Relaxed structures: amorphous SiO2/HfO2 with an oxide layer of 75% Sc and 25% Cs

Each slab has the added oxide between SiO2 below and HfO2 above. Learned potentials melted, quenched and relaxed it. DFT then relaxed only its middle, for up to 12 steps.

A slab (Cs2Hf24O106Sc6Si24), relaxed in r2SCAN:
162
Lattice="10.5 0 0 0 10.5 0 0 0 29" pbc="T T F"
O 8.064 9.692 5.146
O 6.904 7.275 5.388
O 8.141 2.042 5.588
O 1.685 6.778 5.657
O 9.667 7.594 5.662
O 1.143 9.414 5.651
O 4.306 6.373 5.784
Si 8.178 8.204 5.851
O 1.596 1.596 5.965
O 2.412 4.269 6.025
Si 8.206 0.493 6.141
Si 0.683 7.931 6.185
O 10.346 3.455 6.34
Si 2.838 5.842 6.311
Si 5.647 7.048 6.44
Si 0.858 0.258 6.533
Si 1.409 3.101 6.598
O 9.749 0.4 6.655
Si 8.802 3.103 6.664
O 8.108 4.556 6.839
O 6.993 0.261 7.236
O 5.395 8.51 7.169
O 7.948 8.412 7.472
O 6.148 6.028 7.588
O 0.767 7.976 7.816
O 2.857 6.079 7.905
Si 6.639 9.309 7.904
O 8.52 2.298 8.061
O 1.36 10.481 8.056
O 1.627 2.932 8.185
Si 7.375 5.182 8.156
Si 0.899 9.18 8.906
O 6.852 3.969 9.09
O 8.27 6.031 9.223
Si 7.749 2.664 9.426
Si 2.626 2.961 9.443
O 3.636 4.234 9.438
Si 3.134 5.744 9.414
O 6.254 9.443 9.455
O 6.769 1.465 9.784
O 10.043 9.48 9.826
O 3.625 1.749 9.852
O 1.972 8.782 10.113
O 1.74 6.114 10.225
O 3.973 6.94 10.168
Si 6.513 0.105 10.56
O 8.861 2.802 10.587
O 1.561 3.18 10.612
Si 2.519 7.427 10.828
Si 8.343 6.103 10.873
O 8.735 7.647 11.23
Si 9.194 9.188 11.202
Si 4.337 1.882 11.344
O 9.594 5.166 11.394
O 7.827 10.1 11.364
O 5.192 0.436 11.489
O 5.266 3.125 11.618
O 7.064 5.657 11.724
Si 9.37 3.639 11.872
Si 1.858 3.188 12.196
O 2.997 1.993 12.379
O 2.621 7.338 12.443
O 0.261 3.044 12.611
O 2.4 4.622 12.637
O 9.977 9.491 12.59
Sc 6.009 4.357 12.972
O 8.436 3.397 13.148
Si 3.004 5.955 13.342
O 4.582 5.779 13.457
Cs 3.616 9.952 13.731
Cs 6.887 7.802 13.847
Si 10.242 9.854 14.17
O 0.381 0.839 14.289
O 5.54 2.86 14.438
Sc 9.835 2.711 14.567
O 2.088 6.141 14.703
O 0.856 8.839 14.744
O 1.437 3.03 14.91
O 7.125 4.77 14.982
O 8.861 9.912 15.078
O 7.967 2.236 15.486
Si 6.652 3.243 15.482
Sc 1.577 1.402 15.995
Sc 1.685 4.614 16.002
Sc 1.891 7.774 16.001
O 3.859 7.9 15.963
O 9.921 4.182 16.243
O 3.296 0.528 16.514
O 3.552 4.511 16.521
Sc 8.216 5.365 16.51
O 8.992 7.133 16.524
Hf 8.414 0.579 16.669
O 10.15 1.556 16.693
O 6.434 3.546 17.123
O 6.52 1.007 17.349
O 1.105 6.253 17.471
Hf 4.812 7.602 17.612
O 1.014 9.065 17.553
O 1.579 2.813 17.658
O 6.249 6.048 17.661
O 6.09 9.141 17.666
Hf 4.604 0.29 17.919
Hf 4.653 4.427 18.036
Hf 9.952 7.861 18.031
Hf 10.046 3.238 18.068
O 8.811 9.642 18.131
O 4.518 2.365 18.472
O 8.71 4.854 18.492
O 3.645 8.959 18.52
O 8.584 2.019 18.635
O 3.712 6.288 18.644
Hf 6.688 2.302 18.989
Hf 1.915 5.759 19.324
Hf 7.231 9.211 19.342
Hf 1.905 9.566 19.339
Hf 2.46 2.34 19.431
Hf 7.301 5.927 19.422
O 8.557 7.539 19.491
O 3.331 0.553 19.561
O 3.23 4.177 19.613
O 0.63 4.089 19.716
O 6.135 0.481 19.806
O 0.833 0.743 19.77
O 6.137 4.189 19.771
O 0.905 7.623 19.782
O 6.007 7.607 19.821
O 1.923 2.373 21.457
O 7.178 2.369 21.465
O 1.927 5.868 21.457
O 7.178 5.863 21.462
O 1.923 9.366 21.456
O 7.172 9.372 21.464
O 9.893 9.369 21.648
O 4.648 2.369 21.65
O 9.899 2.373 21.661
O 4.651 5.869 21.658
O 9.899 5.872 21.654
O 4.647 9.371 21.659
Hf 0.508 0.619 21.937
Hf 5.763 0.621 21.948
Hf 0.514 4.123 21.942
Hf 5.765 4.118 21.945
Hf 0.512 7.622 21.939
Hf 5.761 7.62 21.945
Hf 3.175 2.368 23.041
Hf 3.175 5.868 23.044
Hf 8.428 5.869 23.047
Hf 3.172 9.368 23.043
Hf 8.426 9.368 23.045
Hf 8.427 2.37 23.052
O 1.876 0.619 23.409
O 7.129 0.623 23.424
O 1.877 4.124 23.419
O 7.13 4.119 23.423
O 1.88 7.621 23.414
O 7.132 7.618 23.415
O 4.317 0.623 23.469
O 9.571 0.615 23.465
O 4.319 4.114 23.464
O 9.573 4.124 23.47
O 4.321 7.618 23.469
O 9.574 7.621 23.466

A slab (Cs2Hf24O106Sc6Si24), relaxed in r2SCAN:
162
Lattice="10.5 0 0 0 10.5 0 0 0 29" pbc="T T F"
O 3.106 8.949 5.11
O 0.48 10.253 5.139
O 5.95 8.423 5.261
O 4.925 0.256 5.59
O 8.492 9.428 5.697
O 8.967 1.576 5.839
Si 4.584 9.181 5.788
Si 1.683 9.349 5.833
O 7.892 6.78 5.936
Si 9.61 0.079 6.017
Si 7.364 8.308 6.105
O 0.907 7.991 6.226
O 6.48 2.259 6.353
O 8.209 4.13 6.529
O 10.202 5.732 6.649
Si 5.309 1.259 6.794
Si 8.014 2.541 6.761
Si 8.597 5.654 6.88
O 2.145 10.183 7.145
O 3.987 2.076 7.163
Si 0.682 6.831 7.304
O 4.511 8.769 7.382
O 10.131 0.107 7.575
O 2.105 6.207 7.676
O 7.072 8.589 7.688
Si 1.116 0.447 8.138
O 5.833 0.377 8.057
O 1.533 2.036 8.123
O 8.243 2.182 8.333
Si 5.747 9.278 8.327
Si 3.064 2.583 8.361
O 3.358 4.165 8.429
O 8.265 6.064 8.43
O 0.012 7.313 8.709
Si 2.675 5.5 8.996
O 4.014 6.455 9.34
Si 9.247 6.731 9.537
O 1.106 0.058 9.669
O 3.51 1.96 9.81
Si 8.491 2.278 9.911
O 5.572 8.912 9.898
O 10.106 2.436 10.123
O 2.443 8.445 10.122
O 2.058 5.836 10.497
O 8.898 8.01 10.457
O 9.546 5.555 10.587
Si 3.189 7.106 10.564
O 8.024 0.961 10.746
O 7.864 3.576 10.686
Si 1.703 9.663 10.835
Si 3.116 1.731 11.365
Si 5.609 8.36 11.431
O 2.776 0.095 11.636
Si 8.768 4.583 11.618
Si 0.14 2.474 11.655
O 1.735 2.53 11.704
O 6.649 7.156 11.657
O 0.488 9.184 11.732
O 4.163 7.527 11.786
Si 9.582 8.411 11.867
Si 8.466 0.61 12.293
O 10.009 1.197 12.446
O 4.241 1.972 12.444
O 9.96 3.762 12.37
O 5.712 9.508 12.54
O 8.555 9.48 12.497
O 7.886 5.234 12.791
O 9.927 7.15 12.826
Si 6.832 6.444 13.143
O 2.028 7.554 13.362
Sc 4.325 0.262 13.479
O 7.485 0.994 13.461
O 5.478 5.763 13.694
Si 0.64 6.906 13.875
Sc 3.799 6.764 14.009
O 7.344 7.587 14.144
O 0.828 5.433 14.536
Hf 7.02 9.59 14.534
O 2.781 0.314 14.777
O 4.452 8.411 14.79
O 5.486 0.478 15.052
Cs 6.854 3.314 15.156
O 0.375 7.742 15.269
O 8.776 9.932 15.304
Cs 0.262 1.945 15.397
Sc 2.297 8.994 15.394
O 2.925 6.831 15.928
Sc 4.065 1.01 16.46
Hf 0.958 5.918 16.522
O 6.591 8.83 16.539
O 4.154 3.038 16.597
Sc 9.669 8.839 16.589
Hf 4.663 7.84 16.899
O 1.008 9.476 16.984
O 3.566 9.563 16.991
O 10.269 4.396 17.05
O 5.384 6.018 17.584
O 9.99 6.951 17.654
O 5.678 0.718 17.946
O 2.329 1.116 17.898
O 2.282 5.143 17.966
Hf 4.338 4.304 18.053
O 9 10.009 18.181
O 8.566 2.488 18.403
O 3.032 7.746 18.411
Hf 6.902 9.605 18.377
Hf 2.143 9.583 18.599
O 6.027 3.513 18.809
Hf 9.517 4.162 18.825
O 5.41 8.355 18.807
Hf 9.336 1.054 19.452
Sc 6.143 6.619 19.471
O 7.752 8.057 19.534
Hf 5.495 1.798 19.579
Hf 2.113 1.931 19.646
O 0.279 2.774 19.605
O 3.752 2.998 19.59
Hf 2.27 6.412 19.568
Hf 9.561 7.258 19.624
O 8.079 5.472 19.714
O 0.896 8.111 19.697
O 0.746 0.231 19.955
O 3.803 0.344 20.014
O 7.406 0.479 20.022
O 0.365 5.503 19.987
O 4.125 5.654 20.009
O 2.312 1.458 21.657
O 5.813 1.458 21.661
O 9.313 1.459 21.661
O 2.314 6.71 21.666
O 5.813 6.706 21.664
O 9.316 6.71 21.663
O 2.316 4.183 21.856
O 5.815 4.179 21.857
O 9.316 4.183 21.861
O 2.316 9.431 21.859
O 5.816 9.429 21.855
O 9.314 9.431 21.857
Hf 0.564 0.046 22.142
Hf 4.067 0.044 22.141
Hf 7.566 0.046 22.144
Hf 0.566 5.298 22.148
Hf 4.066 5.296 22.146
Hf 7.566 5.295 22.145
Hf 2.315 2.708 23.243
Hf 5.814 2.707 23.247
Hf 9.315 2.708 23.247
Hf 5.815 7.958 23.247
Hf 9.314 7.959 23.248
Hf 2.314 7.96 23.251
O 0.565 1.413 23.614
O 4.065 1.412 23.612
O 7.566 1.412 23.618
O 0.564 6.664 23.622
O 4.066 6.663 23.619
O 7.565 6.663 23.617
O 0.568 3.853 23.671
O 4.065 3.854 23.671
O 7.564 3.853 23.673
O 0.564 9.106 23.671
O 4.066 9.105 23.672
O 7.563 9.104 23.672

A slab (Cs2Hf24O106Sc6Si24), relaxed in r2SCAN:
162
Lattice="10.5 0 0 0 10.5 0 0 0 29" pbc="T T F"
O 5.563 3.87 5.147
O 8.309 4.967 5.161
O 2.836 3.386 5.381
O 0.028 6.51 5.421
O 0.514 9.245 5.537
O 0.252 3.848 5.645
O 1.137 1.319 5.839
Si 7.028 4.199 5.849
Si 9.777 5.136 5.883
O 6.629 0.207 6.042
Si 4.324 3.213 6.024
O 9.182 0.542 6.061
O 7.637 2.713 6.057
Si 1.472 2.885 6.118
O 4.456 1.588 6.152
O 4.326 9.26 6.201
Si 0.607 7.782 6.251
Si 0.201 0.11 6.372
Si 5.103 0.162 6.594
Si 7.81 1.194 6.557
O 2.194 7.564 6.569
O 6.644 5.121 7.144
Si 3.623 8.075 7.14
O 4.365 4.037 7.446
O 4.559 6.758 7.353
O 9.522 5.233 7.47
O 10.154 7.907 7.574
O 1.792 2.909 7.709
Si 5.218 5.362 7.912
O 0.399 10.289 7.993
O 5.194 0.178 8.201
O 7.838 1.337 8.159
O 3.38 8.829 8.565
Si 8.63 5.263 8.844
Si 10.381 8.952 8.806
O 7.72 6.603 8.998
O 7.863 3.814 9.17
Si 4.707 9.528 9.231
Si 1.8 2.68 9.307
O 5.837 8.384 9.345
Si 7.747 2.208 9.508
O 5.423 5.686 9.488
O 0.93 1.398 9.766
O 1.137 4.015 9.886
Si 6.419 6.976 9.917
O 0.855 8.21 9.885
O 9.48 9.855 9.867
O 3.274 2.591 9.99
O 9.6 5.525 10.103
O 6.436 1.754 10.347
Si 10.137 0.74 10.491
O 8.984 1.866 10.491
O 4.485 10.3 10.623
Si 0.289 4.854 10.935
Si 5.585 0.781 11.38
O 1.288 6.102 11.39
Si 0.924 7.732 11.436
O 6.645 7.098 11.478
Si 3.476 2.853 11.607
O 0.143 0.453 12.014
O 3.767 4.376 11.994
O 4.677 1.889 12.164
O 10.261 4.094 12.216
O 9.987 7.871 12.18
O 2.079 2.333 12.272
O 2.152 8.211 12.337
O 6.425 10.309 12.326
Cs 6.99 4.293 12.426
Sc 3.069 6.105 12.725
Si 1.117 1.27 13.02
Sc 6.235 8.383 13.062
O 4.44 7.411 13.207
Si 9.574 7.737 13.744
Sc 3.311 9.158 13.882
O 2.022 0.375 14.026
Sc 0.27 4.368 14.101
O 7.992 7.974 14.075
O 0.285 2.111 14.152
O 2.01 5.315 14.235
O 9.681 6.157 14.262
O 10.415 8.734 14.689
O 5.2 9.262 14.746
O 7.287 4.811 15.315
Cs 7.853 0.347 15.438
O 3.645 1.86 15.585
O 2.771 8.568 15.626
Hf 1.642 1.778 15.763
Hf 8.299 6.335 15.894
O 0.844 3.705 15.969
O 3.97 6.066 16.172
Sc 4.729 8.131 16.319
Hf 2.101 5.312 16.395
O 6.513 7.067 16.371
Sc 5.685 5.174 16.512
O 0.768 6.696 16.474
Hf 0.872 8.67 16.496
O 1.247 0.285 16.985
Si 4.066 2.244 17.098
O 5.357 3.216 17.272
O 2.756 3.193 17.452
O 8.876 5.446 17.533
O 9.488 8.799 17.479
O 4.059 0.95 18.078
O 5.394 8.726 18.241
O 2.019 8.536 18.313
O 2.13 5.489 18.488
O 5.669 5.514 18.522
Hf 2.008 0 19.16
O 6.408 1.749 19.175
O 1.343 1.815 19.225
Hf 5.545 0.031 19.416
Hf 2.009 3.587 19.41
Hf 5.789 3.583 19.366
Hf 9.134 8.685 19.393
Hf 9.108 5.471 19.474
O 7.809 7.08 19.617
Hf 5.745 7.197 19.56
Hf 1.998 7.065 19.682
O 10.409 7.077 19.688
O 0.253 4.338 20.03
O 7.499 4.292 20.047
O 7.29 9.576 19.969
O 0.338 9.686 20.002
O 3.903 3.794 20.054
O 3.883 7.156 20.143
O 3.738 9.935 20.086
O 2.085 0.475 21.645
O 5.59 0.473 21.644
O 9.088 0.477 21.645
O 2.094 5.726 21.658
O 5.593 5.725 21.658
O 9.095 5.73 21.664
O 2.089 3.199 21.849
O 5.592 3.198 21.846
O 2.093 8.446 21.841
O 5.591 8.444 21.842
O 9.091 3.202 21.853
O 9.092 8.449 21.85
Hf 0.342 4.317 22.145
Hf 3.841 4.314 22.138
Hf 7.341 4.316 22.143
Hf 0.343 9.564 22.126
Hf 3.842 9.562 22.124
Hf 7.34 9.562 22.128
Hf 2.088 1.724 23.232
Hf 5.589 1.724 23.231
Hf 9.088 1.724 23.234
Hf 2.095 6.979 23.239
Hf 5.592 6.978 23.241
Hf 9.094 6.981 23.246
O 0.337 0.429 23.601
O 3.84 0.431 23.596
O 7.338 0.429 23.601
O 0.349 5.683 23.621
O 3.845 5.683 23.613
O 7.342 5.683 23.618
O 0.339 2.871 23.667
O 3.839 2.872 23.662
O 7.338 2.871 23.665
O 0.346 8.127 23.66
O 3.843 8.127 23.66
O 7.34 8.126 23.662

A slab (Cs2Hf24O106Sc6Si24), relaxed in r2SCAN:
162
Lattice="10.5 0 0 0 10.5 0 0 0 29" pbc="T T F"
O 8.124 0.929 5.251
O 7.974 6.078 5.395
O 0.269 1.223 5.523
O 9.106 3.44 5.452
O 7.489 8.835 5.468
O 5.513 0.102 5.564
Si 9.298 1.867 5.889
Si 7.098 10.354 5.913
O 2.879 0.58 6.063
Si 7.268 7.373 6.149
O 4.642 2.486 6.156
Si 8.251 4.642 6.174
O 5.643 7.14 6.188
O 1.047 9.253 6.328
Si 1.318 0.357 6.444
Si 4.408 0.924 6.448
O 6.774 4.021 6.373
O 4.247 4.987 6.41
O 2.831 7.26 6.507
Si 5.257 3.793 6.842
Si 4.265 6.544 6.831
Si 1.547 7.996 7.234
O 7.22 0.104 7.525
O 9.171 1.807 7.509
O 0.276 7.023 7.517
O 9.016 5.047 7.563
O 8.074 7.434 7.582
O 4.71 0.629 8.038
O 1.049 0.831 7.981
Si 9.333 6.546 8.137
O 5.75 8.758 8.341
O 5.366 3.629 8.455
O 4.401 6.579 8.453
O 2.059 8.61 8.642
Si 6.03 10.327 8.578
Si 10.263 1.562 8.662
O 2.837 3.448 9.015
O 0.245 2.883 9.414
Si 5.167 7.642 9.367
O 9.498 0.487 9.6
Si 4.334 3.611 9.677
O 9.214 6.599 9.727
O 6.702 0.204 10.024
O 6.51 7.029 10.015
Si 1.618 3.227 10.214
Si 2.414 8.474 10.23
O 4.051 8.255 10.365
Si 8.018 7.313 10.546
Si 8.284 10.478 10.496
O 4.767 2.397 10.705
O 4.417 4.927 10.657
O 1.574 7.195 10.733
O 8.412 8.88 10.688
O 1.362 4.637 10.95
O 2.047 9.707 11.182
O 1.873 2.131 11.381
Si 1.44 6.008 11.808
O 8.457 0.824 11.861
O 7.98 6.598 11.983
Si 4.724 2.33 12.318
Si 4.239 5.155 12.259
O 5.976 8.318 12.47
Sc 1.908 0.499 12.581
O 2.894 5.965 12.618
O 4.034 0.964 12.885
O 4.084 3.673 12.939
O 5.532 5.827 12.929
O 0.248 6.112 12.857
Si 6.69 6.96 12.925
O 6.223 2.134 12.981
Sc 5.799 10.129 13.038
Si 8.781 0.588 13.44
O 10.358 0.317 13.697
O 7.717 9.935 13.796
Sc 9.758 7.232 14.232
O 8.381 1.895 14.336
O 7.537 7.118 14.301
Si 6.914 2.668 14.421
Cs 0.42 3.612 14.395
O 7.249 4.216 14.542
O 0.934 8.15 14.6
O 2.292 10.455 14.617
O 5.366 9.829 14.872
Sc 3.965 0.881 15.284
Sc 7.066 8.829 15.475
Hf 0.589 9.797 15.53
O 5.908 2.099 15.57
O 2.704 2.381 15.687
Cs 3.111 6.688 15.708
O 9.193 8.86 15.69
Sc 7.521 5.575 15.982
O 9.458 6.276 15.979
O 6.079 7.035 16.222
O 0.492 0.948 17.154
O 4.218 0.917 17.324
O 7.442 3.848 17.407
O 0.684 8.836 17.422
O 7.824 1.245 17.646
Hf 2.46 2.296 17.603
O 0.719 3.506 17.648
O 4.24 3.502 17.645
Hf 9.423 7.708 17.587
O 7.458 8.988 17.554
Hf 5.923 2.223 17.739
O 4.314 8.65 17.759
Hf 9.572 2.165 18.033
O 7.805 6.476 18.124
Hf 5.943 7.602 18.129
O 10.293 6.278 18.598
O 2.588 5.805 18.674
O 2.362 0.771 19.002
Hf 0.798 9.98 19.108
Hf 4.092 10.065 19.086
O 5.88 0.778 19.203
Hf 4.087 4.698 19.225
Hf 7.548 4.803 19.169
Hf 0.889 4.864 19.164
O 5.674 5.934 19.206
Hf 7.687 10.257 19.177
O 9.603 0.838 19.459
O 9.346 3.647 19.541
O 9.364 8.794 19.451
O 6.025 3.43 19.592
O 2.48 3.403 19.669
O 6.056 8.847 19.734
O 2.407 8.871 19.713
O 0.702 4.675 21.296
O 4.199 4.684 21.294
O 7.697 4.685 21.296
O 0.698 9.925 21.292
O 4.198 9.932 21.289
O 7.698 9.933 21.291
O 0.7 2.149 21.486
O 4.199 2.158 21.489
O 7.702 2.159 21.484
O 0.699 7.399 21.477
O 4.199 7.406 21.491
O 7.698 7.406 21.489
Hf 2.449 3.271 21.779
Hf 5.95 3.275 21.774
Hf 9.452 3.273 21.778
Hf 2.447 8.52 21.77
Hf 5.948 8.523 21.776
Hf 9.449 8.522 21.772
Hf 0.698 0.682 22.877
Hf 4.198 0.684 22.875
Hf 7.699 0.689 22.873
Hf 0.699 5.937 22.875
Hf 4.198 5.935 22.88
Hf 7.698 5.938 22.881
O 5.947 4.644 23.248
O 9.449 4.644 23.249
O 2.447 9.89 23.242
O 5.946 9.895 23.246
O 9.447 9.892 23.244
O 2.447 1.831 23.307
O 5.951 1.835 23.299
O 9.449 1.834 23.304
O 2.451 4.642 23.25
O 2.443 7.084 23.302
O 5.949 7.086 23.308
O 9.452 7.086 23.3

A slab (Cs2Hf24O106Sc6Si24), relaxed in r2SCAN:
162
Lattice="10.5 0 0 0 10.5 0 0 0 29" pbc="T T F"
O 7.371 4.934 5.198
O 4.651 5.591 5.17
O 1.428 1.684 5.445
O 9.384 2.866 5.439
O 2.756 3.813 5.406
O 6.246 7.569 5.384
O 9.777 0.232 5.709
Si 6.162 5.963 5.687
O 4.251 1.66 5.872
Si 10.389 1.69 6.013
O 6.855 2.518 6.049
Si 8.045 3.649 6.026
Si 3.29 5.213 5.988
O 2.093 6.323 6
O 6.211 10.37 6.01
Si 2.782 2.344 6.094
O 8.3 8.687 6.158
O 0.492 8.458 6.348
Si 6.706 8.83 6.33
Si 5.757 1.38 6.485
Si 9.676 9.382 6.593
Si 1.117 7.121 7.039
O 6.214 5.723 7.292
O 8.59 4.231 7.466
O 3.717 4.89 7.518
O 10.267 6.33 7.525
O 10.495 1.789 7.645
O 2.528 2.356 7.712
O 6.161 8.542 7.827
O 5.701 1.542 8.098
O 9.468 9.701 8.164
O 0.676 4.146 8.33
Si 9.78 4.975 8.291
Si 5.046 5.304 8.324
O 2.06 7.514 8.31
Si 1.121 2.605 8.486
O 3.877 9.161 9.021
O 5.7 4.037 9.107
Si 5.228 8.235 9.112
O 4.875 6.633 9.221
Si 6.15 2.487 9.359
Si 2.475 8.488 9.495
O 7.742 2.166 9.639
O 9.175 5.45 9.726
Si 10.074 9.441 9.673
O 1.22 9.481 9.739
O 1.026 2.493 10.083
O 9.613 8.024 10.41
O 9.614 0.27 10.472
O 5.889 8.55 10.545
O 2.84 4.52 10.668
O 2.903 7.521 10.719
Si 8.333 1.204 10.834
O 5.475 2.196 10.789
O 0.876 6.094 10.891
Si 9.797 6.419 10.901
O 7.226 0.105 11.197
Si 2.047 3.138 11.177
Si 2.436 6.042 11.214
O 2.976 1.828 11.286
Si 6.066 9.64 11.72
Si 4.447 1.678 11.932
O 4.781 0.08 12.109
O 8.674 2.114 12.116
O 9.341 5.979 12.373
Cs 6.276 5.074 12.54
O 1.34 3.545 12.598
O 2.984 6.055 12.716
O 6.51 8.928 13.093
O 4.404 2.583 13.237
Cs 9.966 8.816 13.651
Si 8.549 2.128 13.767
Hf 0.061 4.565 13.812
O 8.755 3.711 14.137
O 7.109 1.469 14.156
Si 2.608 6.68 14.197
O 2.776 8.26 14.34
O 9.694 1.244 14.438
O 1.047 6.212 14.395
Sc 2.824 2.901 14.519
Hf 6.491 10.166 14.672
O 2.165 1.12 14.782
O 3.704 5.86 15.071
O 0.935 3.574 15.316
Sc 2.799 9.887 15.485
O 4.776 0.031 15.558
O 7.731 9.383 15.849
O 4.199 3.324 15.937
Sc 0.393 1.346 16.006
O 0.88 9.726 16.081
Sc 5.117 1.763 16.801
Hf 4.356 5.161 16.777
O 6.826 2.539 17.318
O 1.871 1.984 17.418
O 9.716 2.74 17.562
O 6.297 5.204 17.58
O 9.724 0.249 17.696
O 9.808 5.212 17.749
O 4.168 7.051 17.653
O 2.9 9.908 17.75
O 2.641 4.939 17.756
O 6.049 0.082 17.882
Sc 7.917 9.539 17.854
Hf 0.96 3.802 18.018
Hf 8.023 3.967 18.015
Hf 0.695 9.303 18.014
O 9.442 8.198 18.331
Hf 4.705 9.068 18.449
O 6.586 8.116 18.456
O 4.408 2.178 18.643
O 1.296 7.565 18.859
Hf 2.704 1.226 19.179
Hf 9.676 1.469 19.329
Hf 2.897 6.399 19.314
Hf 6.055 6.413 19.301
Hf 9.928 6.5 19.252
Sc 6.34 1.462 19.38
O 0.982 2.572 19.625
O 8.045 2.772 19.603
O 7.983 5.534 19.635
O 8.028 0.121 19.727
O 0.949 10.46 19.685
O 4.5 5.141 19.771
O 1.023 5.213 19.751
O 4.408 7.76 19.939
O 4.362 10.465 19.858
O 2.733 1.159 21.424
O 6.228 1.157 21.418
O 9.737 1.161 21.416
O 2.734 6.408 21.42
O 6.231 6.408 21.42
O 9.734 6.411 21.418
O 2.732 3.886 21.614
O 6.229 3.887 21.609
O 9.73 3.889 21.611
O 2.734 9.134 21.612
O 6.23 9.137 21.616
O 9.733 9.14 21.612
Hf 0.981 5.005 21.904
Hf 4.48 5.006 21.905
Hf 7.98 5.006 21.903
Hf 0.984 10.257 21.905
Hf 4.481 10.255 21.909
Hf 7.981 10.254 21.903
Hf 2.731 2.421 23.006
Hf 6.229 2.42 22.999
Hf 9.731 2.419 22.998
Hf 2.731 7.67 23.003
Hf 6.231 7.669 23.004
Hf 9.732 7.672 23
O 0.981 1.131 23.375
O 4.482 1.132 23.378
O 7.982 1.13 23.369
O 0.979 3.572 23.429
O 4.481 3.573 23.431
O 7.978 3.57 23.425
O 0.982 6.382 23.372
O 4.481 6.381 23.375
O 7.983 6.381 23.372
O 0.982 8.824 23.43
O 4.48 8.822 23.436
O 7.982 8.822 23.429

A slab (Cs2Hf24O106Sc6Si24), relaxed in r2SCAN:
162
Lattice="10.5 0 0 0 10.5 0 0 0 29" pbc="T T F"
O 0.847 8.879 5.064
O 0.932 1.259 5.279
O 0.265 6.257 5.39
O 2.784 7.264 5.406
Si 1.23 7.497 5.834
Si 0.783 10.255 5.915
O 1.045 3.868 5.984
O 5.348 8.243 6.016
O 8.918 4.305 6.053
O 4.71 5.647 6.144
Si 10.377 4.962 6.297
Si 4.135 7.156 6.263
Si 1.398 2.364 6.408
O 9.794 10.191 6.511
O 8.168 1.87 6.634
O 2.973 2.084 6.71
O 4.761 0.127 6.8
O 6.418 3.913 6.831
O 2.071 10.156 6.933
Si 7.937 3.423 7.008
O 7.31 9.97 7.016
Si 5.804 9.42 7.084
Si 8.584 0.428 7.258
Si 3.33 0.616 7.339
Si 5.347 4.935 7.459
O 1.03 7.616 7.463
O 0.608 2.029 7.789
O 3.703 7.353 7.822
O 10.328 5.417 7.859
O 4.253 4.157 8.368
O 5.888 6.121 8.481
O 8.192 3.64 8.581
Si 0.256 6.779 8.628
O 5.713 8.797 8.588
O 9.165 0.664 8.78
O 3.46 0.611 8.947
Si 4.938 7.411 8.878
Si 10.476 1.487 9.183
O 9.491 7.686 9.18
O 2.429 2.851 9.732
Si 3.799 3.697 9.791
O 1.08 0.635 10.042
O 1.104 6.374 9.974
Si 2.569 1.276 10.123
Si 8.831 3.73 10.067
O 10.052 2.675 10.166
O 9.433 5.155 10.424
O 4.943 2.762 10.482
O 4.716 7.412 10.468
O 3.545 4.962 10.739
O 7.378 7.032 10.746
Si 8.77 7.907 10.652
O 8.45 9.385 11.145
Si 0.148 5.881 11.241
O 7.836 3.393 11.319
Si 5.964 7.245 11.529
O 3.215 1.24 11.62
O 9.863 7.252 11.744
Si 4.629 2.079 11.939
Si 4.143 5.104 12.205
O 5.631 5.771 12.261
O 5.706 1.114 12.523
O 0.699 5.023 12.453
Sc 7.186 10.143 12.53
O 6.062 8.424 12.57
O 8.473 1.226 12.798
Si 8.167 2.77 12.775
O 4.36 3.54 12.863
O 3.138 5.984 13.063
Cs 0.564 10.097 13.069
O 9.342 3.422 13.775
O 6.997 3.229 13.885
Cs 8.162 6.667 14.218
Sc 0.834 4.098 14.259
O 8.011 9.472 14.274
O 2.007 2.557 14.709
Si 3.087 6.378 14.664
Sc 5.403 4.219 14.772
O 2.89 7.969 14.841
O 4.594 5.947 15.157
O 1.833 5.529 15.254
Hf 8.23 2.929 15.546
Si 8.134 10.098 15.72
O 7.379 1.093 15.924
O 4.464 0.339 15.986
O 9.667 10.386 16.129
Hf 3.005 1.861 16.206
O 4.424 3.324 16.175
O 10.039 3.681 16.157
O 6.882 4.146 16.33
Sc 3.249 9.153 16.304
O 1.857 0.133 16.406
O 7.225 9.28 16.83
Hf 5.921 0.286 17.483
Hf 0.383 0.119 17.738
O 2.122 8.219 17.747
O 1.833 2.435 17.93
O 4.697 9.029 17.933
Hf 5.469 3.641 17.966
Hf 0.18 3.717 18.012
O 4.537 5.555 18.029
O 9.662 5.605 18.038
O 4.392 1.749 18.087
O 9.698 1.813 18.069
O 10.021 8.815 18.23
O 6.848 2.129 18.258
Sc 5.576 7.253 18.304
O 1.614 5.113 18.549
Hf 0.677 7.063 18.559
O 6.787 4.589 19.184
O 7.35 7.312 19.156
O 1.863 0.08 19.276
O 7.21 10.426 19.273
Hf 3.119 1.64 19.596
Hf 8.339 1.713 19.551
Hf 8.392 5.534 19.586
Hf 3.26 5.559 19.598
Sc 3.132 8.928 19.567
Hf 8.518 8.937 19.575
O 4.084 3.646 19.915
O 9.516 3.649 19.902
O 1.954 7.18 20.044
O 4.521 7.212 20.021
O 4.319 0.149 20.137
O 9.624 0.18 20.087
O 9.723 7.169 20.137
O 3.213 1.924 21.706
O 8.461 1.923 21.702
O 3.208 5.416 21.708
O 8.458 5.416 21.709
O 3.212 8.915 21.709
O 8.46 8.913 21.708
O 0.486 1.919 21.902
O 5.737 1.918 21.898
O 0.484 5.418 21.911
O 5.735 5.417 21.905
O 0.486 8.915 21.905
O 5.736 8.916 21.902
Hf 4.624 0.168 22.192
Hf 9.874 0.168 22.189
Hf 4.62 3.667 22.191
Hf 9.871 3.667 22.195
Hf 4.621 7.165 22.192
Hf 9.871 7.167 22.198
Hf 1.958 1.918 23.29
Hf 7.208 1.918 23.286
Hf 1.957 5.416 23.294
Hf 7.206 5.416 23.293
Hf 1.957 8.916 23.293
Hf 7.206 8.916 23.291
O 0.811 0.168 23.716
O 3.251 0.169 23.661
O 6.061 0.169 23.716
O 8.5 0.17 23.656
O 0.808 3.666 23.722
O 3.249 3.667 23.664
O 6.059 3.666 23.716
O 8.5 3.666 23.666
O 0.808 7.169 23.726
O 3.248 7.166 23.663
O 6.058 7.168 23.718
O 8.498 7.167 23.668
